Relaxed structures: Ca4CI4

In Ca4CI4, every Ca atom was replaced by Mg, Zn or Hg. Each began in the structure of Ca4CI4, and the atoms and the lattice relaxed within its symmetry.

Ca4CI4 (I4/mmm), unstable to distortion according to a learned potential, relaxed in PBEsol (VASP):
{"group": "I4/mmm", "cell": {"a": 5.334, "c": 17.948}, "sites": [["C", "2b", 0, 0, 0.5], ["Ca", "4c", 0, 0.5, 0], ["Ca", "4e", 0, 0, 0.3575], ["I", "4d", 0, 0.5, 0.25], ["I", "4e", 0, 0, 0.1036]]}
